Relaxed surfaces of Rb2PrCl5 (Pnma)

Miller indices refer to the conventional cell with roughly a = 13.2 Å, b = 9.0 Å, c = 8.2 Å. A slab's termination, or an adsorbate's site, needn't be the most stable one. Unless it was free, the lattice is the bulk crystal's, which may come from another functional.

A (011) slab (40 Cl, 8 Pr and 16 Rb atoms), relaxed in r2SCAN+rVV10 with the first 24 atoms held:
64
Lattice="12.0764 0 0 0 12.927 0 0 0 27.2721" pbc="T T F"
Cl 2.094 0.105 11.652
Cl 8.132 6.359 11.652
Pr 2.065 6.548 11.684
Pr 8.103 12.843 11.684
Cl 5.41 0.934 11.908
Cl 11.448 5.529 11.908
Cl 4.523 7.398 12.886
Cl 1.001 8.829 12.857
Cl 7.039 10.561 12.857
Cl 10.562 11.993 12.886
Rb 9.737 8.667 13.313
Rb 3.699 10.723 13.313
Rb 2.93 2.204 13.959
Rb 8.968 4.26 13.959
Cl 8.144 0.934 14.386
Cl 11.666 2.366 14.415
Cl 5.628 4.098 14.415
Cl 2.105 5.529 14.386
Cl 7.257 7.398 15.364
Cl 1.219 11.993 15.364
Pr 10.602 0.084 15.588
Pr 4.564 6.379 15.588
Cl 10.573 6.568 15.62
Cl 4.535 12.822 15.62
Rb 8.357 2.31 7.963
Rb 2.319 4.153 7.963
Cl 1.775 0.827 8.203
Cl 7.814 5.637 8.203
Cl 5.098 2.392 8.388
Cl 11.136 4.072 8.388
Cl 0.599 7.317 9.31
Cl 6.638 12.073 9.31
Pr 3.98 0.165 9.647
Pr 10.018 6.299 9.647
Cl 3.897 6.559 9.592
Cl 9.935 12.831 9.592
Cl 9.567 9 9.79
Cl 3.529 10.391 9.79
Rb 6.305 8.684 10.069
Rb 0.267 10.706 10.069
Rb 11.806 2.152 10.994
Rb 5.768 4.312 10.994
Cl 8.547 2.653 11.194
Cl 2.508 3.81 11.194
Cl 4.12 9.117 16.078
Cl 10.159 10.274 16.078
Rb 0.861 8.615 16.278
Rb 6.899 10.775 16.278
Rb 6.362 2.221 17.203
Rb 0.323 4.243 17.203
Cl 3.1 2.536 17.482
Cl 9.138 3.927 17.482
Pr 8.687 6.628 17.625
Pr 2.649 12.762 17.625
Cl 8.77 0.096 17.68
Cl 2.732 6.368 17.68
Cl 12.068 0.854 17.962
Cl 6.029 5.61 17.962
Cl 7.569 8.855 18.884
Cl 1.531 10.535 18.884
Cl 10.892 7.29 19.069
Cl 4.853 12.1 19.069
Rb 4.31 8.774 19.309
Rb 10.348 10.617 19.309

A (101) slab (40 Cl, 8 Pr and 16 Rb atoms), relaxed in r2SCAN+rVV10:
64
Lattice="8.9472 0 0 0 15.2609 0 0 0 28.6508" pbc="T T F"
Cl 6.71 3.781 7.949
Cl 2.237 11.79 7.972
Cl 2.237 8.157 8.346
Rb 0.045 13.992 8.417
Rb 4.429 13.992 8.417
Cl 6.71 8.243 8.858
Rb 0.028 5.963 9.034
Rb 4.446 5.963 9.034
Cl 0.398 2.009 9.266
Cl 4.075 2.009 9.266
Pr 2.237 10.132 10.236
Cl 4.866 11.354 10.251
Cl 8.555 11.354 10.251
Pr 6.71 2.467 10.35
Cl 6.71 14.908 10.452
Cl 2.237 14.503 10.611
Cl 6.71 5.094 11.228
Cl 2.237 4.685 11.263
Pr 6.71 9.391 11.326
Pr 2.237 1.92 11.487
Cl 0.395 8.281 11.52
Cl 4.078 8.281 11.52
Cl 4.865 2.259 12.564
Cl 8.555 2.259 12.564
Rb 4.509 13.592 12.785
Rb 8.912 13.592 12.785
Cl 2.237 11.199 12.865
Cl 6.71 11.34 13.394
Rb 4.547 5.528 13.608
Rb 8.873 5.528 13.608
Cl 6.71 7.893 13.697
Cl 2.237 0.43 13.852
Cl 6.71 14.831 14.799
Cl 2.237 7.368 14.954
Rb 0.074 9.733 15.043
Rb 4.4 9.733 15.043
Cl 2.237 3.921 15.257
Cl 6.71 4.062 15.786
Rb 0.035 1.669 15.866
Rb 4.438 1.669 15.866
Cl 0.392 13.002 16.087
Cl 4.082 13.002 16.087
Cl 4.869 6.98 17.131
Cl 8.552 6.98 17.131
Pr 6.71 13.341 17.164
Pr 2.237 5.87 17.325
Cl 2.237 10.167 17.423
Cl 6.71 10.576 17.387
Cl 6.71 0.758 18.039
Cl 2.237 0.353 18.199
Pr 2.237 12.794 18.301
Cl 0.392 3.907 18.4
Cl 4.082 3.907 18.4
Pr 6.71 5.129 18.414
Cl 4.872 13.252 19.385
Cl 8.549 13.252 19.385
Rb 4.501 9.298 19.616
Rb 8.919 9.298 19.616
Cl 2.237 7.018 19.793
Rb 4.518 1.269 20.234
Rb 8.902 1.269 20.234
Cl 6.71 7.104 20.305
Cl 6.71 3.471 20.679
Cl 2.237 11.48 20.701

A (210) slab (40 Cl, 8 Pr and 16 Rb atoms), relaxed in r2SCAN+rVV10:
64
Lattice="8.111 0 0 0 22.0752 0 0 0 27.5947" pbc="T T F"
Cl 7.194 10.611 8.004
Cl 4.972 21.648 8.004
Cl 2.92 8.972 8.892
Cl 1.135 20.009 8.892
Rb 7.587 0.765 9.376
Cl 7.08 6.915 9.44
Rb 4.58 11.803 9.376
Cl 5.087 17.953 9.44
Pr 0.386 9.209 9.851
Pr 3.67 20.246 9.851
Rb 3.925 6.146 10.146
Rb 0.131 17.183 10.146
Cl 5.288 3.172 10.313
Cl 6.879 14.21 10.313
Cl 2.564 0.601 10.943
Cl 1.491 11.639 10.943
Cl 6.613 10.138 11.787
Cl 5.553 21.175 11.787
Rb 7.627 4.974 12.023
Cl 1.439 7.657 12.012
Rb 4.539 16.012 12.023
Cl 2.616 18.695 12.012
Pr 4.659 1.744 12.587
Cl 7.475 1.779 12.574
Cl 4.691 12.816 12.574
Pr 7.507 12.782 12.587
Cl 2.72 3.878 12.762
Cl 1.336 14.916 12.762
Cl 5.038 6.825 13.102
Rb 3.528 9.843 13.069
Cl 7.128 17.862 13.102
Rb 0.527 20.881 13.069
Cl 3.073 0.428 14.493
Rb 7.584 8.447 14.525
Cl 0.983 11.466 14.493
Rb 4.583 19.485 14.525
Cl 5.391 3.375 14.833
Cl 6.775 14.412 14.833
Cl 0.636 5.474 15.021
Pr 3.452 5.508 15.008
Pr 0.604 16.546 15.008
Cl 3.42 16.512 15.021
Rb 0.484 2.278 15.572
Cl 5.495 10.633 15.582
Rb 3.571 13.316 15.572
Cl 6.672 21.67 15.582
Cl 2.558 8.153 15.808
Cl 1.498 19.19 15.808
Cl 5.547 6.651 16.652
Cl 6.62 17.689 16.652
Cl 2.823 4.08 17.282
Cl 1.232 15.118 17.282
Rb 4.186 1.107 17.448
Rb 7.98 12.144 17.448
Pr 4.441 9.081 17.743
Pr 7.725 20.119 17.743
Cl 1.031 0.337 18.155
Rb 0.524 6.488 18.218
Cl 3.024 11.375 18.155
Rb 3.531 17.525 18.218
Cl 6.976 9.318 18.703
Cl 5.191 20.356 18.703
Cl 3.139 7.68 19.591
Cl 0.917 18.717 19.591

A (121) slab (60 Cl, 12 Pr and 24 Rb atoms), relaxed in r2SCAN+rVV10 with the first 36 atoms held:
96
Lattice="15.2609 0 0 6.6392 16.3972 0 0 0 27.2122" pbc="T T F"
Cl 11.384 9.004 11.461
Cl 6.994 4.551 11.699
Cl 3.957 6.088 11.764
Cl 14.827 1.635 12.002
Cl 18.324 9.927 12.063
Cl 14.867 10.225 12.256
Cl 8.859 15.119 12.306
Cl 14.907 13.859 12.421
Cl 3.99 2.352 12.468
Rb 20.298 15.099 12.68
Rb 9.348 6.827 12.794
Cl 13.17 6.493 12.963
Rb 12.139 15.806 13.14
Pr 13.357 3.631 13.301
Rb 16.45 7.533 13.254
Pr 16.819 11.904 13.35
Cl 10.582 3.739 13.371
Cl 5.889 12.024 13.428
Cl 16.011 4.373 13.785
Cl 11.318 12.658 13.841
Pr 5.081 4.493 13.862
Pr 8.543 12.767 13.911
Rb 5.451 8.864 13.958
Rb 9.762 0.591 14.072
Cl 8.73 9.904 14.249
Rb 12.552 9.57 14.418
Rb 1.602 1.298 14.532
Cl 17.91 14.045 14.744
Cl 6.994 2.538 14.791
Cl 13.041 1.278 14.906
Cl 7.034 6.172 14.956
Cl 3.577 6.47 15.15
Cl 7.073 14.762 15.21
Cl 17.944 10.309 15.448
Cl 14.907 11.846 15.513
Cl 10.516 7.393 15.751
Cl 9.282 12.532 7.706
Cl 10.436 0.169 8.049
Cl 7.451 4.747 8.162
Cl 3.843 4.512 8.535
Cl 4.478 8.415 8.545
Cl 13.273 9.174 8.522
Rb 9.603 9.443 8.805
Cl 15.234 12.951 8.787
Cl 1.915 0.633 8.894
Rb 13.656 0.871 9.013
Rb 16.553 9.814 9.188
Rb 5.224 1.739 9.274
Cl 10.563 6.315 9.267
Pr 5.71 6.198 9.594
Pr 8.881 14.39 9.598
Cl 6.112 14.264 9.657
Cl 11.574 14.9 9.926
Rb 9.72 3.215 10.045
Cl 15.696 6.82 10.13
Pr 16.192 15.097 10.135
Pr 12.959 7.09 10.251
Rb 5.566 11.078 10.262
Cl 13.132 4.155 10.444
Rb 1.583 3.772 10.587
Rb 12.654 11.93 10.59
Cl 7.199 8.255 10.862
Cl 7.813 0.666 10.982
Cl 18.075 13.193 11.086
Cl 8.817 11.926 11.157
Cl 11.395 0.458 11.378
Cl 10.506 15.939 15.834
Cl 3.826 3.204 16.126
Cl 13.083 4.471 16.055
Cl 14.087 15.731 16.23
Cl 14.701 8.142 16.35
Rb 9.246 4.467 16.623
Rb 20.318 12.625 16.625
Cl 8.768 12.242 16.768
Rb 16.334 5.32 16.95
Pr 8.941 9.307 16.961
Pr 5.708 1.301 17.077
Cl 6.204 9.577 17.082
Rb 12.181 13.182 17.167
Cl 10.326 1.497 17.286
Pr 13.02 2.007 17.615
Cl 15.788 2.133 17.555
Pr 16.19 10.2 17.618
Cl 11.337 10.083 17.945
Rb 16.676 14.659 17.938
Rb 5.347 6.583 18.025
Rb 8.244 15.527 18.199
Cl 19.985 15.764 18.318
Cl 6.666 3.446 18.425
Rb 12.297 6.954 18.407
Cl 8.627 7.224 18.69
Cl 17.422 7.983 18.667
Cl 18.057 11.886 18.677
Cl 14.449 11.65 19.05
Cl 11.464 16.228 19.163
Cl 12.618 3.865 19.506

A (110) slab (40 Cl, 8 Pr and 16 Rb atoms), relaxed in r2SCAN+rVV10:
64
Lattice="8.111 0 0 0 15.7213 0 0 0 30.1948" pbc="T T F"
Cl 5.193 9.667 8.1
Cl 5.17 13.927 8.085
Cl 7.152 6.026 8.327
Cl 7.056 2.068 8.392
Cl 2.904 4.226 8.664
Rb 3.939 1.09 8.887
Rb 0.358 8.901 8.878
Pr 0.361 4.037 9.597
Pr 4.878 11.806 9.738
Cl 7.627 11.848 9.674
Rb 4.448 7.024 9.955
Rb 7.691 15.034 10.105
Cl 2.769 13.675 10.579
Cl 3.025 9.999 10.886
Cl 1.432 1.867 11.073
Cl 1.401 6.148 11.293
Cl 6.653 4.237 11.75
Cl 6.858 8.709 11.689
Cl 5.098 0.668 11.92
Cl 5.506 12.605 12.382
Rb 0.539 11.294 12.634
Rb 3.521 3.576 12.755
Cl 0.668 14.525 13.149
Pr 3.468 14.514 13.195
Cl 4.692 6.527 13.287
Pr 7.493 6.522 13.312
Rb 7.659 1.74 13.818
Rb 4.539 9.707 13.874
Cl 1.373 8.391 14.249
Cl 0.955 4.65 14.629
Cl 2.798 12.299 14.773
Cl 2.691 0.981 14.869
Cl 5.42 14.74 15.326
Cl 5.313 3.423 15.422
Cl 7.155 11.071 15.565
Cl 6.738 7.33 15.946
Rb 3.572 6.014 16.321
Rb 0.452 13.981 16.377
Pr 0.618 9.199 16.882
Cl 3.418 9.194 16.908
Pr 4.643 1.208 17
Cl 7.443 1.197 17.045
Rb 4.59 12.145 17.44
Rb 7.572 4.427 17.561
Cl 2.605 3.116 17.813
Cl 3.013 15.053 18.275
Cl 1.458 11.484 18.445
Cl 1.253 7.012 18.505
Cl 6.71 9.574 18.902
Cl 6.679 13.855 19.121
Cl 5.086 5.722 19.308
Cl 5.342 2.046 19.616
Rb 0.42 0.687 20.089
Rb 3.663 8.697 20.24
Cl 0.484 3.873 20.52
Pr 3.233 3.915 20.457
Pr 7.75 11.684 20.598
Rb 7.753 6.821 21.317
Rb 4.172 14.631 21.308
Cl 5.207 11.496 21.531
Cl 1.055 13.654 21.803
Cl 0.959 9.695 21.867
Cl 2.941 1.795 22.11
Cl 2.918 6.054 22.095

A (100) slab (20 Cl, 4 Pr and 8 Rb atoms), relaxed in r2SCAN+rVV10:
32
Lattice="8.111 0 0 0 8.9472 0 0 0 27.6334" pbc="T T F"
Cl 5.295 2.237 7.977
Cl 5.082 6.71 8.208
Rb 7.477 4.522 8.535
Rb 7.477 8.898 8.535
Cl 2.628 0.395 9.75
Cl 2.628 4.079 9.75
Cl 0.67 6.71 10.389
Pr 3.504 6.71 10.46
Pr 4.628 2.237 10.648
Cl 7.463 2.237 10.738
Cl 5.467 4.863 11.482
Cl 5.467 8.558 11.482
Rb 0.563 0.07 12.795
Rb 0.563 4.404 12.795
Cl 3.128 2.237 13.005
Cl 2.839 6.71 13.177
Cl 6.894 2.237 14.456
Cl 7.183 6.71 14.628
Rb 4.618 4.543 14.838
Rb 4.618 8.877 14.838
Cl 1.412 0.389 16.152
Cl 1.412 4.084 16.152
Cl 3.408 6.71 16.895
Pr 0.572 6.71 16.985
Cl 4.725 2.237 17.244
Pr 7.559 2.237 17.173
Cl 6.684 4.869 17.883
Cl 6.684 8.552 17.883
Rb 3.422 0.049 19.099
Rb 3.422 4.425 19.099
Cl 1.027 2.237 19.426
Cl 1.24 6.71 19.657

A (211) slab (60 Cl, 12 Pr and 24 Rb atoms), relaxed in r2SCAN+rVV10 with the first 36 atoms held:
96
Lattice="12.0764 0 0 -1.1812 17.6509 0 0 0 29.2769" pbc="T T F"
Cl 8.978 2.546 12.432
Cl 7.365 9.729 12.444
Cl 6.372 13.768 12.351
Cl 8.79 16.158 12.525
Rb 5.732 2.76 12.835
Cl 0.038 4.277 13.067
Cl 1.327 10.604 13.257
Rb 4.573 11.021 13.441
Cl 5.268 17.226 13.479
Cl 6.962 6.311 13.624
Rb 1.927 16.797 13.702
Cl 3.354 4.71 13.82
Pr 8.83 13.572 13.81
Pr 9.421 4.87 13.925
Cl 2.763 13.689 13.962
Rb 1.749 7.531 14.175
Cl -0.553 14.471 14.34
Cl 10.485 7.34 14.619
Cl 0.411 0.843 14.658
Cl 10.267 11.363 14.937
Rb 9.146 0.652 15.102
Cl 6.951 12.146 15.315
Pr 1.474 3.313 15.352
Cl 7.542 3.473 15.457
Pr 0.884 12.262 15.467
Rb 7.787 9.037 15.575
Cl 3.933 1.872 15.653
Cl 4.446 8.608 15.798
Rb 5.141 14.813 15.836
Cl 8.387 15.231 16.02
Cl 10.858 3.907 16.21
Rb 5.164 5.424 16.442
Cl 1.918 5.638 16.845
Cl 0.924 9.676 16.752
Cl 2.349 16.105 16.833
Cl 3.342 12.066 16.926
Cl 1 17.062 7.411
Cl 2.317 7.131 7.933
Rb 11.259 6.812 8.532
Rb 10.058 15.302 8.835
Cl 5.386 8.633 8.876
Cl 6.915 14.642 8.908
Cl 11.776 3.702 9.164
Cl 0.47 10.433 9.241
Rb 8.62 3.267 9.317
Cl 8.73 8.683 9.309
Cl 9.426 0.166 9.56
Pr 2.307 17.401 9.648
Rb 7.014 11.544 9.715
Cl 6.056 0.835 9.814
Pr 2.729 8.996 9.834
Cl 5.886 4.924 10.211
Cl 3.828 11.487 10.335
Rb 2.463 4.813 10.474
Cl 3.683 15.287 10.614
Pr 6.863 7.411 10.949
Cl 0.23 16.186 10.946
Pr 6.41 16.307 11.025
Rb 1.149 13.048 11.137
Cl 0.836 7.471 11.189
Cl 9.342 5.976 11.26
Cl 9.85 12.773 11.323
Rb 11.748 1.385 11.444
Cl 2.927 1.714 11.434
Rb 10.587 9.546 11.925
Cl 4.207 7.933 12.004
Cl 6.688 0.25 17.273
Rb -0.873 16.288 17.352
Cl 7.968 6.469 17.843
Rb 11.224 6.799 17.833
Cl 1.553 2.207 18.017
Cl -0.136 13.061 17.954
Cl 10.059 0.712 18.088
Rb 8.565 12.786 18.14
Pr 4.032 0.773 18.328
Pr 3.304 9.527 18.252
Cl 9.484 9.649 18.331
Cl 6.031 10.547 18.663
Rb 8.432 3.37 18.803
Cl 5.886 14.347 18.942
Cl 5.009 3.259 19.065
Pr 6.985 16.838 19.443
Cl 4.839 7.349 19.462
Pr 7.407 8.433 19.629
Rb 2.701 14.29 19.562
Cl 1.469 8.018 19.717
Rb 2.275 4.916 19.96
Cl 9.244 15.402 20.036
Cl 0.984 17.152 19.968
Cl 11.196 4.481 20.113
Rb -0.344 10.533 20.442
Cl 2.799 11.193 20.369
Cl 4.328 17.201 20.401
Rb 11.713 1.372 20.745
Cl 8.579 1.053 21.344
Cl 8.714 8.773 21.866

A (321) slab (80 Cl, 16 Pr and 32 Rb atoms), relaxed in r2SCAN+rVV10 with the first 42 atoms held:
128
Lattice="17.6903 0 0 -2.9125 18.2953 0 0 0 29.0461" pbc="T T F"
Cl -1.441 13.555 12.4
Cl 6.639 3.241 12.488
Pr 4.014 9.166 12.8
Pr 12.982 9.185 12.913
Cl 4.786 11.942 12.996
Pr 13.758 1.006 13.234
Cl 1.352 16.545 13.152
Pr 5.036 1.026 13.348
Cl 2.412 6.951 13.66
Cl 7.579 14.932 13.747
Cl 9.099 6.052 14.032
Cl 10.399 9.623 14.129
Cl 12.461 3.281 14.22
Cl 7.43 0.003 14.316
Rb 15.243 4.986 14.334
Rb -0.542 11.073 14.268
Rb 0.846 1.848 14.356
Cl 3.768 3.305 14.361
Cl 6.303 8.945 14.393
Rb 13.718 14.057 14.422
Cl 11.563 16.762 14.409
Cl 11.459 0.029 14.637
Rb 9.304 2.735 14.624
Cl -0.972 7.846 14.653
Rb 7.779 11.806 14.712
Cl 1.563 13.486 14.685
Rb 4.485 14.943 14.69
Cl -2.099 16.789 14.73
Rb 5.873 5.719 14.778
Cl 10.561 13.511 14.826
Cl 12.623 7.168 14.917
Cl 13.923 10.74 15.014
Cl 15.443 1.86 15.299
Cl 2.92 9.841 15.386
Pr 0.295 15.766 15.699
Pr 9.263 15.785 15.812
Cl 3.98 0.246 15.894
Cl 0.546 4.849 16.05
Pr 10.04 7.606 16.133
Pr 1.318 7.626 16.246
Cl 6.773 3.236 16.646
Cl -1.307 13.551 16.558
Cl 15.114 1.965 7.928
Rb 13.647 15.827 7.863
Cl 13.151 12.671 8.072
Cl 8.89 1.037 8.198
Rb 3.29 1.355 8.483
Cl 4.029 13.135 8.571
Rb 4.697 16.311 8.555
Cl 1.086 3.678 8.812
Rb 12.094 1.701 8.944
Cl 5.401 3.606 8.885
Cl 0.414 0.089 8.961
Cl -1.316 14.291 9.038
Cl 7.408 14.874 9.608
Cl 8.93 5.184 9.717
Pr 16.762 2.296 10.033
Pr 7.75 2.798 9.979
Cl 5.153 10.042 10.304
Pr 14.492 12.702 10.385
Pr 5.838 12.782 10.581
Cl 6.271 0.342 10.726
Cl 11.315 8.43 10.908
Cl 13.255 15.108 11
Cl 9.892 17.742 11.145
Cl 14.182 2.985 11.214
Rb 1.608 13.357 11.192
Rb 3.146 4.532 11.318
Cl 15.321 10.193 11.368
Cl 8.225 11.716 11.405
Cl 10.072 2.214 11.485
Rb -0.286 7.457 11.509
Rb 8.185 8.342 11.529
Cl 4.413 15.038 11.507
Rb -1.631 16.641 11.514
Rb 10.124 14.348 11.585
Cl 2.802 1.246 11.672
Cl 5.2 6.915 11.718
Rb 11.503 5.309 11.837
Cl 1.591 10.118 11.828
Cl 14.33 6.925 11.931
Rb 6.69 17.366 11.915
Cl 12.361 11.872 11.994
Cl 16.41 0.466 12.123
Cl -0.151 4.095 12.072
Cl 6.611 16.326 16.924
Cl 5.482 12.697 16.974
Cl 10.661 4.92 17.052
Cl 8.692 9.866 17.115
Rb 13.42 17.72 17.131
Cl 3.741 6.673 17.218
Rb 11.519 11.483 17.209
Cl 0.131 9.877 17.328
Cl 2.53 15.546 17.374
Rb 6.963 0.151 17.532
Cl 0.919 1.754 17.54
Rb 12.898 2.443 17.461
Rb 14.837 8.449 17.517
Rb 5.618 9.335 17.537
Cl 14.797 5.076 17.641
Cl 12.95 14.578 17.561
Cl 7.701 6.599 17.678
Rb 2.185 12.26 17.728
Cl 8.84 13.807 17.833
Rb 3.724 3.435 17.854
Cl 10.217 17.344 17.901
Cl 9.767 1.684 18.046
Cl 11.707 8.362 18.138
Cl -0.939 16.449 18.32
Pr -0.506 4.01 18.465
Pr 8.53 4.089 18.661
Cl 0.178 6.75 18.742
Pr 6.26 14.496 19.013
Pr 15.272 13.993 19.067
Cl 14.092 11.607 19.329
Cl 15.614 1.918 19.438
Cl 6.648 2.501 20.008
Rb 10.928 15.091 20.102
Cl 4.917 16.702 20.085
Cl 4.245 13.113 20.234
Cl -0.07 13.185 20.161
Rb 0.634 0.481 20.492
Cl 1.303 3.656 20.475
Rb 2.041 15.436 20.563
Cl 14.132 15.755 20.848
Cl 9.871 4.121 20.974
Cl 7.908 14.826 21.118
Rb 9.375 0.964 21.183

A (320) slab (80 Cl, 16 Pr and 32 Rb atoms), relaxed in r2SCAN+rVV10 with the first 78 atoms held:
128
Lattice="8.111 0 0 0 37.268 0 0 0 31.7219" pbc="T T F"
Cl 1.368 11.859 12.356
Cl 6.844 14.367 12.411
Cl 7.134 32.814 12.605
Rb 0.498 17.057 12.746
Cl 0.65 20.318 12.682
Pr 3.448 20.303 12.697
Rb 7.613 23.336 12.675
Cl 7.461 1.538 12.833
Pr 4.663 1.552 12.818
Rb 7.613 4.799 12.769
Rb 0.498 35.788 12.84
Cl 0.977 26.31 12.91
Cl 1.267 7.489 13.103
Cl 6.743 9.997 13.159
Cl 2.688 3.588 13.364
Cl 6.743 29.196 13.702
Cl 2.688 22.787 13.908
Cl 5.323 25.295 13.963
Cl 5.032 6.474 14.157
Pr 0.607 31.231 14.248
Cl 3.405 31.246 14.234
Rb 4.553 34.264 14.227
Rb 4.553 15.727 14.321
Rb 3.558 27.985 14.298
Rb 3.558 9.448 14.392
Cl 4.706 12.466 14.385
Pr 7.504 12.48 14.37
Cl 3.079 37.238 14.461
Cl 2.788 18.417 14.655
Cl 5.423 20.925 14.71
Cl 1.368 14.516 14.916
Cl 5.423 2.856 15.254
Cl 1.368 33.715 15.46
Cl 6.844 36.223 15.515
Cl 7.134 17.402 15.709
Rb 0.498 1.645 15.849
Cl 0.65 4.906 15.786
Pr 3.448 4.892 15.8
Rb 7.613 7.924 15.779
Rb 0.498 20.376 15.943
Pr 4.663 23.408 15.922
Cl 7.461 23.394 15.936
Rb 7.613 26.655 15.873
Cl 0.977 10.898 16.013
Cl 1.267 29.345 16.207
Cl 6.743 31.853 16.262
Cl 2.688 25.444 16.468
Cl 6.743 13.784 16.806
Cl 2.688 7.375 17.012
Cl 5.323 9.883 17.067
Cl 3.405 15.834 17.337
Rb 4.553 18.852 17.33
Cl 5.032 28.33 17.26
Rb 4.553 0.315 17.424
Rb 3.558 12.573 17.401
Pr 0.607 15.82 17.352
Rb 3.558 31.304 17.495
Cl 4.706 34.322 17.488
Pr 7.504 34.336 17.473
Cl 3.079 21.826 17.565
Cl 2.788 3.005 17.759
Cl 5.423 5.513 17.814
Cl 1.368 36.372 18.019
Cl 5.423 24.712 18.358
Cl 1.368 18.303 18.563
Cl 6.844 20.811 18.618
Cl 7.134 1.99 18.812
Pr 3.448 26.748 18.904
Cl 0.65 26.762 18.889
Rb 7.613 29.78 18.882
Rb 0.498 4.964 19.047
Pr 4.663 7.997 19.025
Cl 7.461 7.982 19.04
Rb 7.613 11.243 18.976
Rb 0.498 23.501 18.953
Cl 0.977 32.754 19.117
Cl 1.267 13.933 19.31
Cl 6.743 16.441 19.366
Cl 4.96 0.068 8.007
Cl 1.128 35.546 8.682
Cl 5.159 33.49 8.942
Cl 7.052 29.605 9.274
Cl 7.171 10.939 9.448
Rb 7.592 1.013 9.512
Rb 0.172 32.561 9.555
Pr 3.676 35.662 9.633
Cl 6.991 25.418 10.193
Cl 7.091 7.155 10.415
Cl 3.054 9.261 10.407
Cl 5.309 3.327 10.8
Cl 2.576 0.683 11.009
Rb 4.63 12.076 11.019
Cl 4.885 21.856 11.03
Rb 3.928 6.221 11.101
Pr 0.422 9.365 11.109
Rb 4.521 31.13 11.133
Rb 3.704 24.878 11.161
Cl 4.593 27.904 11.279
Pr 7.346 27.869 11.314
Cl 3.745 17.933 11.422
Cl 2.643 33.815 11.559
Cl 5.54 36.3 11.689
Cl 1.351 29.878 11.83
Cl 6.76 35.69 19.892
Cl 2.571 29.268 20.033
Cl 5.468 31.753 20.163
Cl 4.366 10.367 20.3
Pr 0.765 0.431 20.408
Cl 3.518 0.396 20.442
Rb 4.407 3.422 20.561
Pr 7.689 18.935 20.613
Rb 4.183 22.079 20.621
Rb 3.59 34.438 20.589
Cl 3.226 6.444 20.691
Rb 3.481 16.224 20.702
Cl 5.535 27.617 20.713
Cl 2.802 24.973 20.922
Cl 5.057 19.039 21.315
Cl 1.02 21.145 21.306
Cl 1.12 2.882 21.529
Pr 4.435 29.906 22.089
Rb 0.519 27.287 22.21
Rb 7.938 33.007 22.167
Cl 0.94 17.361 22.274
Cl 1.059 35.963 22.448
Cl 2.952 32.078 22.78
Cl 6.983 30.022 23.04
Cl 3.151 28.232 23.715

A (010) slab (40 Cl, 8 Pr and 16 Rb atoms), relaxed in r2SCAN+rVV10:
64
Lattice="8.111 0 0 0 12.927 0 0 0 33.659" pbc="T T F"
Cl 3.113 0.344 7.874
Cl 0.942 6.808 7.874
Rb 3.094 3.865 8.034
Rb 0.961 10.329 8.034
Cl 4.969 6.069 9.586
Cl 7.197 12.533 9.586
Pr 7.623 6.347 10.142
Pr 4.543 12.811 10.142
Cl 5.182 2.552 10.156
Cl 6.985 9.015 10.156
Cl 0.912 3.968 10.288
Cl 3.143 10.432 10.288
Cl 2.579 0.852 11.973
Cl 1.477 7.316 11.973
Rb 3.574 4.341 12.252
Rb 0.481 10.804 12.252
Rb 7.519 2.061 12.368
Rb 4.648 8.524 12.368
Cl 6.668 5.638 12.764
Cl 5.499 12.101 12.764
Cl 1.219 3.818 14.517
Cl 2.837 10.281 14.517
Cl 0.643 0.087 14.644
Pr 3.444 0.077 14.599
Cl 4.977 2.394 14.573
Pr 0.611 6.54 14.599
Cl 3.413 6.551 14.644
Cl 7.19 8.857 14.573
Cl 6.745 5.534 16.433
Cl 5.422 11.998 16.433
Rb 7.566 2.231 16.744
Rb 4.6 8.694 16.744
Rb 3.511 4.233 16.915
Rb 0.545 10.696 16.915
Cl 2.689 0.93 17.226
Cl 1.366 7.393 17.226
Cl 4.698 6.376 19.015
Cl 7.468 12.84 19.015
Cl 5.274 2.646 19.142
Cl 0.921 4.07 19.086
Pr 7.5 6.387 19.06
Cl 6.892 9.109 19.142
Cl 3.134 10.533 19.086
Pr 4.667 12.85 19.06
Cl 2.612 0.826 20.895
Cl 1.443 7.289 20.895
Rb 3.463 4.403 21.291
Rb 0.592 10.866 21.291
Rb 7.63 2.123 21.408
Rb 4.537 8.586 21.408
Cl 6.634 5.611 21.686
Cl 5.532 12.075 21.686
Cl 4.968 2.495 23.371
Cl 7.199 8.959 23.371
Pr 3.568 0.116 23.517
Cl 1.126 3.912 23.503
Pr 0.488 6.58 23.517
Cl 2.929 10.375 23.503
Cl 0.914 0.394 24.073
Cl 3.142 6.858 24.073
Rb 7.15 2.598 25.625
Rb 5.017 9.062 25.625
Cl 7.169 6.119 25.785
Cl 4.998 12.583 25.785
